Relaxed structures: P63/mmc Ti2GaN(0001) on Fm-3m TaN(100)

6 cells of Ti2GaN(0001) on 5 of TaN(100), with [11-20] along [011]; the film is strained by +3.7% and −0.2% in the plane and −0.9% along its normal. The learned potential PET-MAD placed the film on the substrate, for up to three pairs of terminations. DFT then relaxed up to 6 Å on each side of the interface, with the rest of the substrate held and the rest of the film rigid, and the same atoms of each slab alone.

The interface (12 Ga, 42 N, 30 Ta and 24 Ti atoms), relaxed in r2SCAN+rVV10:
108
Lattice="3.1032 0 0 0 15.5158 0 0 0 38.4" pbc="T T F"
N 2.826 3.003 6.82
N 2.826 6.106 6.82
N 2.826 9.209 6.82
N 2.826 12.312 6.82
N 2.826 15.415 6.82
Ta 1.272 1.448 7.181
Ta 1.272 4.551 7.181
Ta 1.272 7.654 7.181
Ta 1.272 10.757 7.181
Ta 1.272 13.86 7.181
Ta 2.865 3.025 9.107
Ta 2.865 6.128 9.107
Ta 2.865 9.231 9.107
Ta 2.865 12.334 9.107
Ta 2.865 15.437 9.107
N 1.314 1.476 9.358
N 1.314 4.58 9.358
N 1.314 7.683 9.358
N 1.314 10.786 9.358
N 1.314 13.889 9.358
N 2.802 3.011 11.361
N 2.802 6.114 11.361
N 2.802 9.217 11.361
N 2.802 12.32 11.361
N 2.802 15.423 11.361
Ta 1.259 1.462 11.573
Ta 1.259 4.565 11.573
Ta 1.259 7.668 11.573
Ta 1.259 10.771 11.573
Ta 1.259 13.874 11.573
Ta 3.042 3.104 13.557
Ta 3.019 6.235 13.561
Ta 3.023 9.357 13.571
Ta 3.033 12.399 13.56
Ta 3.036 15.455 13.566
N 1.481 1.519 13.809
N 1.478 4.66 13.809
N 1.469 7.798 13.841
N 1.472 10.862 13.899
N 1.476 13.939 13.891
N 2.974 6.15 15.738
N 2.988 12.395 15.731
N 2.965 3.071 15.852
N 2.982 9.298 15.856
N 2.973 15.477 15.87
Ta 1.395 1.513 15.99
Ta 1.413 4.643 16.06
Ta 1.409 7.683 16.061
Ta 1.428 10.922 16.126
Ta 1.426 13.856 16.129
Ta 2.97 6.39 17.965
N 1.42 1.448 18.106
Ta 2.971 3.16 18.084
Ta 2.988 9.474 18.128
Ta 2.979 15.308 18.124
N 1.429 7.899 18.333
Ta 2.972 12.381 18.412
N 1.415 10.77 19.253
N 1.415 14.024 19.302
N 1.411 3.72 19.417
Ti 1.409 1.929 20.364
Ti 1.403 7.319 20.422
Ti 2.958 4.664 20.468
Ti 2.956 10.014 20.776
Ti 1.406 12.376 20.777
Ti 2.957 14.811 20.779
N 2.958 2.881 21.692
N 1.405 5.543 21.673
N 2.955 8.134 21.699
N 1.405 0.275 21.769
N 1.402 10.689 22
N 2.957 13.224 21.979
Ti 1.405 3.75 22.807
Ti 2.955 6.378 22.797
Ti 2.957 1.19 22.854
Ti 1.403 8.896 22.912
Ti 2.954 11.516 23.033
Ti 1.405 14.118 23.021
Ga 1.403 2.014 25.051
Ga 2.955 4.599 25.051
Ga 1.403 7.186 25.051
Ga 2.955 9.771 25.051
Ga 1.403 12.357 25.051
Ga 2.955 14.943 25.051
Ti 2.955 1.163 27.174
Ti 1.404 3.749 27.174
Ti 2.955 6.335 27.174
Ti 1.404 8.921 27.174
Ti 2.955 11.507 27.174
Ti 1.404 14.092 27.174
N 1.406 0.304 28.306
N 2.957 2.89 28.306
N 1.406 5.476 28.306
N 2.957 8.062 28.306
N 1.406 10.648 28.306
N 2.957 13.234 28.306
Ti 1.408 2.03 29.441
Ti 2.96 4.616 29.441
Ti 1.408 7.202 29.441
Ti 2.96 9.788 29.441
Ti 1.408 12.374 29.441
Ti 2.96 14.96 29.441
Ga 2.965 1.181 31.581
Ga 1.413 3.767 31.581
Ga 2.965 6.353 31.581
Ga 1.413 8.939 31.581
Ga 2.965 11.525 31.581
Ga 1.413 14.111 31.581

The strained slab of P63/mmc Ti2GaN(0001) alone (12 Ga, 12 N and 24 Ti atoms), relaxed in r2SCAN+rVV10:
48
Lattice="3.1032 0 0 0 15.5158 0 0 0 24" pbc="T T F"
Ti 1.345 1.988 6.538
Ti 2.897 4.574 6.538
Ti 1.345 7.16 6.538
Ti 2.897 9.746 6.538
Ti 1.345 12.332 6.538
Ti 2.897 14.918 6.538
N 1.345 0.263 7.642
N 2.896 2.849 7.642
N 1.345 5.435 7.642
N 2.896 8.021 7.642
N 1.345 10.607 7.642
N 2.896 13.193 7.642
Ti 2.896 1.123 8.774
Ti 1.345 3.709 8.774
Ti 2.896 6.295 8.774
Ti 1.345 8.881 8.774
Ti 2.896 11.467 8.774
Ti 1.345 14.053 8.774
Ga 1.344 1.967 10.914
Ga 2.896 4.553 10.914
Ga 1.344 7.139 10.914
Ga 2.896 9.725 10.914
Ga 1.344 12.311 10.914
Ga 2.896 14.897 10.914
Ti 2.896 1.116 13.036
Ti 1.344 3.702 13.036
Ti 2.896 6.288 13.036
Ti 1.344 8.874 13.036
Ti 2.896 11.46 13.036
Ti 1.344 14.046 13.036
N 1.346 0.258 14.168
N 2.898 2.844 14.168
N 1.346 5.43 14.168
N 2.898 8.015 14.168
N 1.346 10.601 14.168
N 2.898 13.188 14.168
Ti 1.349 1.984 15.303
Ti 2.9 4.57 15.303
Ti 1.349 7.156 15.303
Ti 2.9 9.742 15.303
Ti 1.349 12.328 15.303
Ti 2.9 14.914 15.303
Ga 2.905 1.135 17.444
Ga 1.354 3.721 17.444
Ga 2.905 6.307 17.444
Ga 1.354 8.893 17.444
Ga 2.905 11.479 17.444
Ga 1.354 14.065 17.444
